Relaxed surfaces of Lu5Sc5Ir8Si20 (Amm2)

Miller indices refer to the conventional cell with roughly a = 4.2 Å, b = 17.7 Å, c = 17.7 Å. A slab's termination, or an adsorbate's site, needn't be the most stable one. Unless it was free, the lattice is the bulk crystal's, which may come from another functional.

A (010) slab with N added as an adsorbate (Ir16Lu10NSc10Si40), relaxed in RPBE with the first 44 atoms held:
77
Lattice="8.3679 0 0 0 17.7255 0 0 0 24.1082" pbc="T T F"
Si 2.96 12.528 6.169
Si 5.447 12.528 6.169
Sc 1.791 15.012 6.704
Sc 6.616 15.012 6.704
Si 1.904 10.789 7.321
Si 6.503 10.789 7.321
Si 0.019 12.928 7.393
Si 0.019 16.953 7.444
Lu 4.203 2.026 7.701
Lu 0.019 2.177 7.721
Si 4.203 7.734 7.822
Si 4.203 16.604 7.756
Si 0.019 7.662 7.905
Si 4.203 14.007 7.956
Si 4.203 5.275 8.112
Si 0.019 5.233 8.156
Ir 2.116 17.539 8.359
Ir 6.29 17.539 8.359
Ir 2.128 4.091 8.603
Ir 6.279 4.091 8.603
Ir 2.105 8.68 8.566
Ir 6.302 8.68 8.566
Ir 2.14 13.106 8.67
Ir 6.267 13.106 8.67
Sc 4.203 10.916 9.008
Sc 0.019 10.781 9.239
Si 2.092 6.327 9.383
Si 6.315 6.327 9.383
Si 2.124 1.892 9.598
Si 6.283 1.892 9.598
Si 2.201 15.494 9.578
Si 6.206 15.494 9.578
Lu 0.019 13.889 10.58
Lu 4.203 7.75 10.733
Lu 0.019 17.608 10.747
Sc 0.019 3.739 10.829
Sc 4.203 3.739 10.752
Lu 0.019 7.75 10.848
Si 2.111 9.66 10.791
Si 6.295 9.66 10.791
Si 2.111 12.005 10.791
Si 6.295 12.005 10.791
Lu 4.203 17.608 10.835
Lu 4.203 13.889 11.002
Si 2.109 1.894 11.986
Si 6.298 1.894 11.986
Si 2.048 15.493 12.022
Si 6.359 15.493 12.022
Si 2.124 6.333 12.191
Si 6.282 6.333 12.191
Sc 4.203 10.743 12.301
Sc 0.019 10.919 12.57
Ir 2.086 13.118 12.908
Ir 6.321 13.118 12.908
Ir 2.093 4.099 12.969
Ir 6.314 4.099 12.969
Ir 2.115 8.679 13.012
Ir 6.292 8.679 13.012
Ir 2.109 17.544 13.231
Ir 6.297 17.544 13.231
Si 4.203 5.266 13.396
Si 0.019 5.278 13.477
Si 4.203 7.68 13.681
Si 0.019 14.006 13.657
Si 0.019 7.733 13.761
Lu 0.019 2.046 13.887
Lu 4.203 2.277 13.873
Si 0.019 16.63 13.865
Si 2.325 10.785 14.248
Si 6.082 10.785 14.248
Si 4.203 12.779 14.16
Si 4.203 17.112 14.232
Sc 2.425 15.064 14.999
Sc 5.982 15.064 14.999
Si 1.267 12.511 15.423
Si 7.14 12.511 15.423
N 4.203 15.871 15.46

A (010) slab with C added as an adsorbate (CIr16Lu10Sc10Si40), relaxed in RPBE with the first 44 atoms held:
77
Lattice="8.3679 0 0 0 17.7255 0 0 0 24.1082" pbc="T T F"
Si 2.96 12.528 6.169
Si 5.447 12.528 6.169
Sc 1.791 15.012 6.704
Sc 6.616 15.012 6.704
Si 1.904 10.789 7.321
Si 6.503 10.789 7.321
Si 0.019 12.928 7.393
Si 0.019 16.953 7.444
Lu 4.203 2.026 7.701
Lu 0.019 2.177 7.721
Si 4.203 7.734 7.822
Si 4.203 16.604 7.756
Si 0.019 7.662 7.905
Si 4.203 14.007 7.956
Si 4.203 5.275 8.112
Si 0.019 5.233 8.156
Ir 2.116 17.539 8.359
Ir 6.29 17.539 8.359
Ir 2.128 4.091 8.603
Ir 6.279 4.091 8.603
Ir 2.105 8.68 8.566
Ir 6.302 8.68 8.566
Ir 2.14 13.106 8.67
Ir 6.267 13.106 8.67
Sc 4.203 10.916 9.008
Sc 0.019 10.781 9.239
Si 2.092 6.327 9.383
Si 6.315 6.327 9.383
Si 2.124 1.892 9.598
Si 6.283 1.892 9.598
Si 2.201 15.494 9.578
Si 6.206 15.494 9.578
Lu 0.019 13.889 10.58
Lu 4.203 7.75 10.733
Lu 0.019 17.608 10.747
Sc 0.019 3.739 10.829
Sc 4.203 3.739 10.752
Lu 0.019 7.75 10.848
Si 2.111 9.66 10.791
Si 6.295 9.66 10.791
Si 2.111 12.005 10.791
Si 6.295 12.005 10.791
Lu 4.203 17.608 10.835
Lu 4.203 13.889 11.002
Si 2.109 1.88 11.987
Si 6.298 1.88 11.987
Si 2.018 15.5 12.005
Si 6.389 15.5 12.005
Si 2.135 6.288 12.162
Si 6.272 6.288 12.162
Sc 4.203 10.81 12.368
Sc 0.019 10.908 12.616
Ir 2.1 4.068 12.98
Ir 6.307 4.068 12.98
Ir 2.105 8.635 12.989
Ir 6.302 8.635 12.989
Ir 2.142 13.115 12.962
Ir 6.265 13.115 12.962
Ir 2.13 17.532 13.238
Ir 6.277 17.532 13.238
Si 4.203 5.206 13.419
Si 0.019 5.246 13.474
Si 0.019 13.91 13.609
Si 4.203 7.645 13.66
Si 0.019 7.694 13.748
Lu 0.019 2.098 13.888
Lu 4.203 2.124 13.88
Si 4.203 13.696 13.939
Si 0.019 16.757 13.894
Si 4.203 16.798 14.107
Si 2.356 10.702 14.272
Si 6.051 10.702 14.272
Sc 2.078 15.143 15.048
Sc 6.328 15.143 15.048
C 4.203 15.173 15.086
Si 1.265 12.442 15.391
Si 7.142 12.442 15.391

A (010) slab with C added as an adsorbate (CIr16Lu10Sc10Si40), relaxed in RPBE with the first 44 atoms held:
77
Lattice="8.3679 0 0 0 17.7255 0 0 0 24.1082" pbc="T T F"
Si 2.96 12.528 6.169
Si 5.447 12.528 6.169
Sc 1.791 15.012 6.704
Sc 6.616 15.012 6.704
Si 1.904 10.789 7.321
Si 6.503 10.789 7.321
Si 0.019 12.928 7.393
Si 0.019 16.953 7.444
Lu 4.203 2.026 7.701
Lu 0.019 2.177 7.721
Si 4.203 7.734 7.822
Si 4.203 16.604 7.756
Si 0.019 7.662 7.905
Si 4.203 14.007 7.956
Si 4.203 5.275 8.112
Si 0.019 5.233 8.156
Ir 2.116 17.539 8.359
Ir 6.29 17.539 8.359
Ir 2.128 4.091 8.603
Ir 6.279 4.091 8.603
Ir 2.105 8.68 8.566
Ir 6.302 8.68 8.566
Ir 2.14 13.106 8.67
Ir 6.267 13.106 8.67
Sc 4.203 10.916 9.008
Sc 0.019 10.781 9.239
Si 2.092 6.327 9.383
Si 6.315 6.327 9.383
Si 2.124 1.892 9.598
Si 6.283 1.892 9.598
Si 2.201 15.494 9.578
Si 6.206 15.494 9.578
Lu 0.019 13.889 10.58
Lu 4.203 7.75 10.733
Lu 0.019 17.608 10.747
Sc 0.019 3.739 10.829
Sc 4.203 3.739 10.752
Lu 0.019 7.75 10.848
Si 2.111 9.66 10.791
Si 6.295 9.66 10.791
Si 2.111 12.005 10.791
Si 6.295 12.005 10.791
Lu 4.203 17.608 10.835
Lu 4.203 13.889 11.002
Si 2.105 1.88 11.981
Si 6.301 1.88 11.981
Si 2.019 15.492 11.996
Si 6.388 15.492 11.996
Si 2.115 6.257 12.111
Si 6.292 6.257 12.111
Sc 4.203 10.837 12.299
Sc 0.019 10.959 12.708
Ir 2.086 13.14 12.902
Ir 6.321 13.14 12.902
Ir 2.098 4.058 12.987
Ir 6.309 4.058 12.987
Ir 2.099 8.613 12.996
Ir 6.308 8.613 12.996
Ir 2.104 17.535 13.216
Ir 6.303 17.535 13.216
Si 4.203 5.231 13.405
Si 0.019 5.184 13.514
Si 0.019 7.619 13.738
Si 4.203 7.658 13.686
Si 0.019 13.992 13.684
Lu 0.019 2.012 13.893
Lu 4.203 2.178 13.875
Si 0.019 16.616 13.854
Si 4.203 16.959 14.147
Si 4.203 13.06 14.242
Si 2.457 10.593 14.38
Si 5.95 10.593 14.38
C 4.203 11.197 14.588
Sc 2.388 15.045 14.895
Sc 6.019 15.045 14.895
Si 1.249 12.472 15.341
Si 7.157 12.472 15.341

A (010) slab with CO added as an adsorbate (CIr16Lu10OSc10Si40), relaxed in r2SCAN with the first 44 atoms held:
78
Lattice="8.2755 0 0 0 17.5569 0 0 0 24.024" pbc="T T F"
Si 2.93 12.413 6.183
Si 5.383 12.413 6.183
Sc 1.773 14.874 6.693
Sc 6.54 14.874 6.693
Si 1.881 10.692 7.314
Si 6.432 10.692 7.314
Si 0.019 12.807 7.395
Si 0.019 16.809 7.419
Lu 4.157 2.009 7.693
Lu 0.019 2.167 7.713
Si 4.157 16.451 7.747
Si 4.157 7.663 7.816
Si 0.019 7.591 7.897
Si 4.157 13.866 7.944
Si 4.157 5.225 8.112
Si 0.019 5.189 8.166
Ir 2.09 17.367 8.339
Ir 6.223 17.367 8.339
Ir 2.08 8.605 8.548
Ir 6.233 8.605 8.548
Ir 2.104 4.05 8.603
Ir 6.209 4.05 8.603
Ir 2.114 12.982 8.651
Ir 6.199 12.982 8.651
Sc 4.157 10.803 8.982
Sc 0.019 10.672 9.212
Si 2.071 6.277 9.328
Si 6.242 6.277 9.328
Si 2.177 15.346 9.55
Si 6.136 15.346 9.55
Si 2.099 1.861 9.567
Si 6.214 1.861 9.567
Lu 0.019 13.75 10.542
Sc 4.157 3.667 10.706
Lu 4.157 7.669 10.694
Si 2.088 9.566 10.749
Si 6.225 9.566 10.749
Si 2.088 11.891 10.749
Si 6.225 11.891 10.749
Lu 0.019 17.437 10.703
Sc 0.019 3.667 10.791
Lu 0.019 7.669 10.803
Lu 4.157 17.437 10.794
Lu 4.157 13.75 10.955
Si 6.242 1.849 11.918
Si 1.988 15.338 11.946
Si 6.325 15.327 11.95
Si 2.066 1.911 11.958
Si 6.191 6.254 12.047
Si 2.103 6.205 12.122
Sc 4.154 10.663 12.288
Sc 0.024 10.794 12.527
Ir 2.058 12.971 12.842
Ir 6.245 12.962 12.845
Ir 6.256 4.035 12.886
Ir 2.106 8.576 12.938
Ir 6.221 8.599 12.93
Ir 2.073 17.363 13.129
Ir 2.079 4.045 13.211
Ir 6.202 17.345 13.157
Si 4.233 5.218 13.301
Si 8.211 5.306 13.321
Si 0.011 13.864 13.535
Si 4.173 7.588 13.597
Si 0.019 7.692 13.68
Si 0.011 16.409 13.699
Lu 4.228 2.124 13.803
Lu 8.212 1.896 13.901
Si 4.148 12.792 14.109
Si 4.128 16.792 14.071
Si 2.302 10.664 14.19
Si 6.017 10.678 14.183
Sc 2.393 14.856 14.805
Sc 5.89 14.861 14.801
C 1.668 3.464 14.916
Si 1.238 12.391 15.3
Si 7.065 12.403 15.31
O 1.069 2.887 15.789
